Relaxed surfaces of AgCu3O4 (P2/m)

Miller indices refer to the conventional cell with roughly a = 6.0 Å, b = 2.9 Å, c = 11.1 Å, beta = 90.9°. A slab's termination, or an adsorbate's site, needn't be the most stable one. Unless it was free, the lattice is the bulk crystal's, which may come from another functional.

A (001) slab with F added as an adsorbate (Ag6Cu18FO24, net moment 1 μB), relaxed in r2SCAN with the first 24 atoms held:
49
Lattice="2.8293 6.0806 0 -5.6586 6.0806 0 0 0 23.9436" pbc="T T F"
O -2.829 4.497 6.221
O 0 4.497 6.221
O -2.829 10.578 6.221
Ag 0 2.478 6.711
Ag -2.829 8.559 6.711
Ag 0 8.559 6.711
Cu -4.244 5.49 6.877
Cu -1.415 5.49 6.877
Cu 1.415 5.49 6.877
O 0 0.487 7.539
O -2.829 6.568 7.539
O 0 6.568 7.539
O 0 2.675 9.179
O -2.829 8.756 9.179
O 0 8.756 9.179
Cu 0 0.82 9.474
Cu -2.829 6.901 9.474
Cu 0 6.901 9.474
Cu -1.415 3.842 9.565
Cu 1.415 3.842 9.565
Cu -1.415 9.923 9.565
O -2.829 5.053 9.996
O 0 5.053 9.996
O -2.829 11.134 9.996
O 0 1.037 11.439
O -2.823 7.117 11.441
O 0.001 7.12 11.447
Cu -1.416 2.248 11.886
Cu -4.237 8.321 11.893
Cu -1.413 8.333 11.903
Cu -2.818 5.265 11.959
Cu 0.003 5.268 11.954
Cu -2.837 11.345 11.955
O -2.823 3.412 12.317
O 0.003 3.412 12.252
O -2.832 9.489 12.311
O -2.869 11.677 13.843
O -2.782 5.605 13.854
O 0 5.586 13.889
Cu -1.409 6.67 14.509
Cu 1.416 6.652 14.51
Cu -4.243 6.583 14.581
Ag 0 3.582 14.708
Ag -2.85 9.698 14.843
Ag -2.81 3.625 14.86
O -0.003 1.557 15.144
O -2.839 7.637 15.131
O 0.021 7.636 15.165
F -4.256 4.865 16.065
